Relaxed structures: Im-3m Na(110) on Cmcm ZrSi2(021)

12 cells of Na(110) on 5 of ZrSi2(021), with [001] along [1-12]; the film is strained by +1.9% and +0.6% in the plane and −0.8% along its normal. The learned potential PET-MAD placed the film on the substrate, for up to three pairs of terminations. DFT then relaxed up to 6 Å on each side of the interface, with the rest of the substrate held and the rest of the film rigid, and the same atoms of each slab alone.

The interface (Na48Si80Zr40), relaxed in r2SCAN+rVV10:
168
Lattice="-1.841 8.2624 0 -18.4102 0 0 0 0 38.4" pbc="T T F"
Si -16.566 4.925 7.697
Si -12.884 4.925 7.697
Si -9.202 4.925 7.697
Si -5.52 4.925 7.697
Si -1.838 4.925 7.697
Si -16.567 1.079 8.17
Si -12.884 1.079 8.17
Si -9.203 1.079 8.17
Si -5.52 1.079 8.17
Si -1.838 1.079 8.17
Zr -18.408 6.698 8.772
Zr -14.726 6.698 8.772
Zr -11.044 6.698 8.772
Zr -7.362 6.698 8.772
Zr -3.68 6.698 8.772
Zr -18.411 3.138 8.931
Zr -14.729 3.138 8.931
Zr -11.047 3.138 8.931
Zr -7.365 3.138 8.931
Zr -3.683 3.138 8.931
Si -18.407 0.389 9.637
Si -14.725 0.389 9.637
Si -11.043 0.389 9.637
Si -7.361 0.389 9.637
Si -3.679 0.389 9.637
Si -16.568 5.122 10.02
Si -12.886 5.122 10.02
Si -9.204 5.122 10.02
Si -5.522 5.122 10.02
Si -1.84 5.122 10.02
Si -16.57 2.916 10.947
Si -12.888 2.916 10.947
Si -9.206 2.916 10.947
Si -5.524 2.916 10.947
Si -1.842 2.916 10.947
Si -18.41 7.768 11.372
Si -14.728 7.768 11.372
Si -11.046 7.768 11.372
Si -7.364 7.768 11.372
Si -3.682 7.768 11.372
Zr -18.41 5.053 12.034
Zr -14.728 5.053 12.034
Zr -11.046 5.053 12.034
Zr -7.364 5.053 12.034
Zr -3.682 5.053 12.034
Zr -18.411 1.437 12.299
Zr -14.729 1.437 12.299
Zr -11.047 1.437 12.299
Zr -7.365 1.437 12.299
Zr -3.683 1.437 12.299
Si -16.569 6.973 12.97
Si -12.887 6.973 12.97
Si -9.205 6.973 12.97
Si -5.523 6.973 12.97
Si -1.841 6.973 12.97
Si -16.569 3.534 13.312
Si -12.887 3.534 13.312
Si -9.205 3.534 13.312
Si -5.523 3.534 13.312
Si -1.841 3.534 13.312
Si -16.569 1.34 14.27
Si -12.887 1.34 14.27
Si -9.205 1.34 14.27
Si -5.523 1.34 14.27
Si -1.841 1.34 14.27
Si -18.41 6.163 14.612
Si -14.728 6.163 14.612
Si -11.046 6.163 14.612
Si -7.364 6.163 14.612
Si -3.682 6.163 14.612
Zr -18.407 3.423 15.278
Zr -14.722 3.426 15.283
Zr -11.041 3.424 15.294
Zr -7.359 3.42 15.297
Zr -3.679 3.42 15.29
Zr -16.571 8.103 15.566
Zr -12.888 8.104 15.577
Zr -9.208 8.105 15.586
Zr -5.529 8.103 15.577
Zr -1.843 8.102 15.566
Si -16.572 5.361 16.206
Si -12.892 5.362 16.221
Si -9.209 5.364 16.223
Si -5.52 5.36 16.218
Si -1.84 5.357 16.204
Si -16.562 1.936 16.605
Si -12.876 1.935 16.627
Si -9.201 1.933 16.65
Si -5.515 1.927 16.649
Si -1.844 1.933 16.623
Si -18.411 8.035 17.588
Si -14.739 8.021 17.583
Si -11.06 8.024 17.61
Si -7.359 8.017 17.61
Si -3.676 8.02 17.579
Si -18.396 4.492 17.944
Si -14.753 4.495 17.962
Si -11.074 4.493 17.985
Si -7.354 4.496 17.975
Si -3.647 4.476 17.977
Zr -18.392 1.732 18.565
Zr -14.736 1.737 18.579
Zr -11.061 1.731 18.648
Zr -7.354 1.726 18.659
Zr -3.651 1.722 18.65
Zr -16.595 6.459 18.714
Zr -12.922 6.458 18.743
Zr -9.222 6.46 18.742
Zr -5.5 6.456 18.732
Zr -1.83 6.451 18.705
Si -12.956 3.757 19.448
Si -9.216 3.787 19.425
Si -5.506 3.779 19.429
Si -16.603 3.77 19.471
Si -1.78 3.77 19.454
Si -16.59 0.013 19.945
Si -14.793 8.244 19.924
Si -3.585 8.241 19.918
Si -11.063 8.237 19.97
Si -7.325 8.211 19.975
Na -11.192 5.022 21.407
Na -3.538 5.089 21.414
Na -14.815 5.211 21.432
Na -7.289 5.192 21.381
Na -18.382 5.53 21.449
Na -14.74 1.578 21.843
Na -18.768 2.039 21.76
Na -5.443 2.243 21.883
Na -9.098 2.362 21.927
Na -9.247 7.732 22.202
Na -5.26 8.027 22.194
Na -13.073 8.204 22.203
Na -16.255 7.487 24.705
Na -17.844 0.49 24.785
Na -2.856 2.172 24.849
Na -12.206 2.28 24.767
Na -9.564 4.893 24.842
Na -15.677 3.489 24.855
Na -6.327 3.519 24.929
Na -12.949 6.056 24.948
Na -18.928 4.822 24.958
Na -3.869 6.178 24.975
Na -8.859 0.752 25.098
Na -7.213 7.676 25.05
Na -11.671 0.024 27.934
Na -2.466 0.024 27.934
Na -15.047 1.401 27.934
Na -5.841 1.401 27.934
Na -18.422 2.778 27.934
Na -9.217 2.778 27.934
Na -12.592 4.155 27.934
Na -3.387 4.155 27.934
Na -15.967 5.532 27.934
Na -6.762 5.532 27.934
Na -19.342 6.909 27.934
Na -10.137 6.909 27.934
Na -17.961 0.716 30.866
Na -8.756 0.716 30.866
Na -12.132 2.093 30.866
Na -2.926 2.093 30.866
Na -15.507 3.47 30.866
Na -6.302 3.47 30.866
Na -18.882 4.848 30.866
Na -9.677 4.848 30.866
Na -13.052 6.225 30.866
Na -3.847 6.225 30.866
Na -16.427 7.602 30.866
Na -7.222 7.602 30.866

The strained slab of Im-3m Na(110) alone (Na48), relaxed in r2SCAN+rVV10:
48
Lattice="-1.841 8.2624 0 -18.4102 0 0 0 0 22.4" pbc="T T F"
Na -11.683 0.031 6.71
Na -15.067 1.402 6.732
Na -5.888 1.388 6.703
Na -18.443 2.786 6.712
Na -9.244 2.796 6.709
Na -3.417 4.135 6.734
Na -12.625 4.164 6.716
Na -6.775 5.544 6.71
Na -15.994 5.554 6.72
Na -19.375 6.915 6.704
Na -10.16 6.899 6.721
Na -2.497 0.048 6.774
Na -17.947 0.731 9.671
Na -8.748 0.727 9.668
Na -12.12 2.109 9.671
Na -2.905 2.107 9.692
Na -15.499 3.49 9.682
Na -6.291 3.474 9.661
Na -18.868 4.865 9.669
Na -9.674 4.855 9.681
Na -13.047 6.243 9.673
Na -3.833 6.223 9.686
Na -16.419 7.614 9.681
Na -7.212 7.606 9.671
Na -11.667 0.038 12.656
Na -2.462 0.038 12.656
Na -15.042 1.415 12.656
Na -5.837 1.415 12.656
Na -18.417 2.792 12.656
Na -9.212 2.792 12.656
Na -12.588 4.169 12.656
Na -3.382 4.169 12.656
Na -15.963 5.546 12.656
Na -6.758 5.546 12.656
Na -19.338 6.923 12.656
Na -10.133 6.923 12.656
Na -17.957 0.731 15.587
Na -8.752 0.731 15.587
Na -12.127 2.108 15.587
Na -2.922 2.108 15.587
Na -15.502 3.485 15.587
Na -6.297 3.485 15.587
Na -18.878 4.862 15.587
Na -9.672 4.862 15.587
Na -13.048 6.239 15.587
Na -3.842 6.239 15.587
Na -16.423 7.616 15.587
Na -7.218 7.616 15.587
